Relaxed structures from a DFT study of these cases:
- the reaction Hf(OCH3)3* + F* + CH3OH(g) → Hf(OCH3)4* + HF(g) at a top Hf atom (originally bonded to already come out onto the surface, 6.3 Å from its site, and has 6 F) on fluorinated monoclinic HfO2(-111), with 18.3 F per nm²
- the reaction Hf(OCH3)4* → Hf vacancy + Hf(OCH3)4(g) at a top Hf atom (originally bonded to already come out onto the surface, 6.3 Å from its site, and has 6 F) on fluorinated monoclinic HfO2(-111), with 18.3 F per nm²
- the reaction Hf* + 4 F* → Hf vacancy + HfF4(g) at a top Hf atom (originally bonded to already come out onto the surface, 6.3 Å from its site, and has 6 F) on fluorinated monoclinic HfO2(-111), with 18.3 F per nm²
- the reaction Hf* + 4 F* + 4 CH3OH(g) → Hf vacancy + Hf(OCH3)4(g) + 4 HF(g) at a top Hf atom (originally bonded to already come out onto the surface, 6.3 Å from its site, and has 6 F) on fluorinated monoclinic HfO2(-111), with 18.3 F per nm²
- the reaction Hf(OCH3)3* + F* + Si(CH3)3(OCH3)(g) → Hf(OCH3)4* + SiF(CH3)3(g) at a top Hf atom (originally bonded to already come out onto the surface, 6.3 Å from its site, and has 6 F) on fluorinated monoclinic HfO2(-111), with 18.3 F per nm²
- the reaction Hf* + 4 F* + 4 Si(CH3)3(OCH3)(g) → Hf vacancy + Hf(OCH3)4(g) + 4 SiF(CH3)3(g) at a top Hf atom (originally bonded to already come out onto the surface, 6.3 Å from its site, and has 6 F) on fluorinated monoclinic HfO2(-111), with 18.3 F per nm²
- a top Hf atom (originally bonded to already come out onto the surface, 6.3 Å from its site, and has 6 F) carrying 3 OCH3 (the surface has 3 F fewer) on fluorinated monoclinic HfO2(-111), with 18.3 F per nm²
- a top Hf atom (originally bonded to already come out onto the surface, 6.3 Å from its site, and has 6 F) carrying 4 OCH3 (the surface has 4 F fewer) on fluorinated monoclinic HfO2(-111), with 18.3 F per nm²

They can include metastable forms and reference structures, such as a clean host or a free molecule. Learned potentials proposed many of the starting structures, and made any amorphous part.

A slab (C4F44H12Hf36O52), relaxed in r2SCAN+rVV10 with the first 48 atoms held:
148
Lattice="11.8704 0 0 -4.9449 11.0328 0 0 0 30" pbc="T T F"
F 9.338 1.95 6.002
F 3.736 5.632 6
F -1.868 9.308 6
F 6.496 1.331 6.55
F 0.893 5.012 6.549
F 7.156 8.689 6.55
F 2.478 2.904 6.79
F 8.741 6.584 6.793
F 3.136 10.257 6.793
F -0.059 2.375 6.91
F 6.208 6.051 6.912
F 0.603 9.726 6.913
F 7.902 3.656 7.112
F 2.297 7.333 7.113
F -3.308 11.009 7.113
F 10.588 0.273 7.436
F 4.982 3.952 7.436
F -0.624 7.63 7.437
O 4.238 0.622 7.831
Hf 9.644 2.478 7.787
O -1.368 4.301 7.831
Hf 4.039 6.155 7.787
O 4.898 7.978 7.832
Hf -1.566 9.832 7.787
Hf 6.326 0.195 8.047
Hf 0.721 3.875 8.045
Hf 6.986 7.552 8.046
Hf 3.796 2.488 8.232
Hf -1.809 6.166 8.234
Hf 4.457 9.844 8.233
F 8.348 0.873 8.5
F 2.743 4.551 8.499
F -2.862 8.229 8.502
Hf 0.484 0.349 8.714
Hf 6.749 4.027 8.713
Hf 1.143 7.705 8.713
F 1.806 2.053 8.871
O 5.873 2.157 8.941
F 8.072 5.729 8.873
O 0.267 5.835 8.941
F 2.467 9.407 8.875
O 6.533 9.512 8.942
O -0.677 2.062 9.205
O 5.588 5.74 9.205
O -0.017 9.419 9.206
O 8.494 3.226 9.455
O 2.889 6.904 9.455
O -2.716 10.583 9.456
O 3.791 2.905 10.185
O -1.783 6.589 10.174
O 4.479 10.304 10.163
O 6.603 0.184 10.49
O 1.014 3.872 10.522
O 7.264 7.563 10.483
O 0.217 0.275 10.804
O 6.477 3.943 10.814
O 0.88 7.615 10.824
Hf 5.477 1.985 11.107
Hf -0.101 5.65 11.113
Hf 6.153 9.339 11.1
O 4.853 7.783 11.208
O 4.206 0.416 11.255
Hf -0.272 2.307 11.263
O -1.381 4.08 11.266
Hf 5.972 6 11.278
Hf 0.378 9.677 11.321
Hf 8.544 3.497 11.509
Hf 2.93 7.16 11.487
Hf -2.676 10.853 11.513
O 9.671 1.689 11.634
O 4.017 5.368 11.557
O -1.562 9.041 11.574
Hf 8.368 0.1 11.726
Hf -2.852 7.478 11.715
Hf 2.783 3.768 11.803
O 8.029 5.548 11.969
O 2.437 9.209 12.039
O 1.737 1.847 12.089
O 7.232 1.896 12.279
O -3.963 9.29 12.298
O 1.626 5.598 12.367
O 5.078 10.157 12.632
O 4.478 2.848 12.685
O -1.179 6.466 12.666
O 6.003 6.357 13.306
F -0.163 2.704 13.354
O 0.463 10.012 13.382
O 8.705 3.67 13.575
O 3.264 7.346 13.591
O -2.263 11.003 13.593
O -3.217 7.372 13.838
O 8.038 0.029 13.927
O 2.412 3.695 13.942
Hf 7.666 5.392 14.056
F 0.705 7.463 14.09
O 0.171 0.144 14.167
Hf 1.462 1.685 14.244
Hf 2.158 9.124 14.15
Hf 7.673 2.115 14.42
O 6.446 3.798 14.513
Hf 2.101 5.726 14.548
F 6.251 8.777 14.473
Hf -3.545 9.407 14.536
F 5.625 1.352 14.613
Hf -1.304 6.941 14.631
Hf 5.188 10.797 14.611
F 0.014 5.069 14.686
F 9.74 1.714 14.788
Hf 4.499 3.409 14.752
O 4.066 5.357 14.971
Hf 4.962 7.153 15.008
O -1.494 8.879 14.983
Hf -0.685 10.74 15.069
F 3.32 1.734 15.232
F 4.005 9.149 15.225
F 9.29 5.478 15.355
F 6.718 6.222 15.685
F 2.366 7.436 15.77
F 1.152 9.803 15.754
F -2.905 10.902 15.86
O 0.641 2.515 15.995
F 8.003 8.556 16.228
F 7.611 1.819 16.3
O 1.868 4.953 16.466
F 5.658 10.658 16.466
F 4.743 3.205 16.639
O -0.596 6.479 16.565
Hf -0.2 4.378 16.8
F 4.362 0.02 16.943
F 4.884 7.391 16.887
H 0.399 0.927 17.339
C 0.901 1.89 17.286
O 10.022 3.574 17.289
H 3.732 5.357 17.308
H 1.973 1.788 17.45
C 2.693 5.294 17.61
H -1.961 7.638 17.649
H -0.297 8.279 17.559
C -0.901 7.378 17.667
H 2.369 6.25 18.017
H 0.492 2.513 18.097
H 8.197 3.449 18.229
H 9.185 1.985 18.293
C 9.215 3.074 18.336
H 2.584 4.513 18.359
F 0.202 4.723 18.634
H -0.656 6.879 18.602
H 9.627 3.398 19.296

A slab (C4F44H12Hf36O52), relaxed in r2SCAN+rVV10 with the first 48 atoms held:
148
Lattice="11.8704 0 0 -4.9449 11.0328 0 0 0 30" pbc="T T F"
F 9.338 1.95 6.002
F 3.736 5.632 6
F -1.868 9.308 6
F 6.496 1.331 6.55
F 0.893 5.012 6.549
F 7.156 8.689 6.55
F 2.478 2.904 6.79
F 8.741 6.584 6.793
F 3.136 10.257 6.793
F -0.059 2.375 6.91
F 6.208 6.051 6.912
F 0.603 9.726 6.913
F 7.902 3.656 7.112
F 2.297 7.333 7.113
F -3.308 11.009 7.113
F 10.588 0.273 7.436
F 4.982 3.952 7.436
F -0.624 7.63 7.437
O 4.238 0.622 7.831
Hf 9.644 2.478 7.787
O -1.368 4.301 7.831
Hf 4.039 6.155 7.787
O 4.898 7.978 7.832
Hf -1.566 9.832 7.787
Hf 6.326 0.195 8.047
Hf 0.721 3.875 8.045
Hf 6.986 7.552 8.046
Hf 3.796 2.488 8.232
Hf -1.809 6.166 8.234
Hf 4.457 9.844 8.233
F 8.348 0.873 8.5
F 2.743 4.551 8.499
F -2.862 8.229 8.502
Hf 0.484 0.349 8.714
Hf 6.749 4.027 8.713
Hf 1.143 7.705 8.713
F 1.806 2.053 8.871
O 5.873 2.157 8.941
F 8.072 5.729 8.873
O 0.267 5.835 8.941
F 2.467 9.407 8.875
O 6.533 9.512 8.942
O -0.677 2.062 9.205
O 5.588 5.74 9.205
O -0.017 9.419 9.206
O 8.494 3.226 9.455
O 2.889 6.904 9.455
O -2.716 10.583 9.456
O 3.791 2.902 10.185
O -1.784 6.589 10.178
O 4.481 10.306 10.162
O 6.603 0.185 10.489
O 1.015 3.87 10.527
O 7.265 7.565 10.486
O 0.22 0.275 10.804
O 6.478 3.945 10.814
O 0.88 7.615 10.824
Hf 5.478 1.985 11.106
Hf -0.106 5.652 11.117
Hf 6.154 9.339 11.102
O 4.852 7.784 11.202
O 4.207 0.415 11.259
Hf -0.274 2.305 11.262
O -1.382 4.081 11.263
Hf 5.973 6.003 11.278
Hf 0.379 9.678 11.321
Hf 8.543 3.501 11.51
Hf 2.93 7.163 11.485
Hf -2.673 10.843 11.511
O 9.67 1.691 11.631
O 4.016 5.37 11.557
O -1.561 9.039 11.569
Hf 8.37 0.101 11.724
Hf -2.852 7.48 11.723
Hf 2.787 3.771 11.799
O 8.029 5.552 11.971
O 2.435 9.211 12.034
O 1.747 1.835 12.097
O 7.233 1.897 12.279
O -3.963 9.29 12.304
O 1.625 5.601 12.366
O 5.076 10.152 12.632
O 4.481 2.853 12.68
O -1.177 6.473 12.678
F -0.161 2.702 13.334
O 6.005 6.369 13.304
O 0.459 10.003 13.384
O 8.706 3.678 13.575
O 3.258 7.352 13.587
O -2.258 10.995 13.6
O -3.212 7.38 13.847
O 8.036 0.027 13.92
O 2.409 3.686 13.93
Hf 7.665 5.397 14.059
F 0.703 7.466 14.114
Hf 2.158 9.128 14.145
O 0.165 0.159 14.152
Hf 1.476 1.673 14.22
Hf 7.671 2.116 14.413
O 6.446 3.799 14.506
Hf 2.093 5.721 14.535
F 6.255 8.783 14.49
F 5.613 1.351 14.592
Hf -1.305 6.939 14.649
Hf -3.549 9.417 14.561
Hf 5.185 10.802 14.613
Hf 4.5 3.409 14.748
F 0.004 5.088 14.691
F 9.734 1.716 14.775
O 4.065 5.356 14.95
Hf 4.953 7.155 15.006
O -1.496 8.882 15.012
Hf -0.683 10.742 15.078
F 3.315 1.74 15.242
F 4.002 9.149 15.227
F 9.278 5.492 15.366
F 6.708 6.223 15.685
F 2.381 7.41 15.777
F 1.157 9.803 15.755
F 0.604 2.592 15.862
F -2.95 10.945 15.865
F 8.017 8.549 16.245
F 7.567 1.753 16.278
O 1.872 4.907 16.427
F 5.655 10.668 16.462
F 4.774 3.214 16.63
O -0.61 6.449 16.616
Hf -0.213 4.352 16.83
F 4.881 7.384 16.889
F -0.591 11.03 16.952
O 9.986 3.469 17.128
H 3.712 5.432 17.258
C 2.697 5.222 17.57
H -0.317 8.251 17.609
C -0.912 7.343 17.715
H -1.974 7.597 17.711
H 9.413 1.686 17.99
H 2.294 6.099 18.078
C 9.363 2.759 18.182
H 2.707 4.362 18.235
H 8.315 3.048 18.255
O 0.228 4.339 18.656
H -0.659 6.849 18.652
H 9.873 2.98 19.125
C 0.624 4.356 20
H 1.284 3.51 20.203
H 1.16 5.281 20.226
H -0.251 4.284 20.65
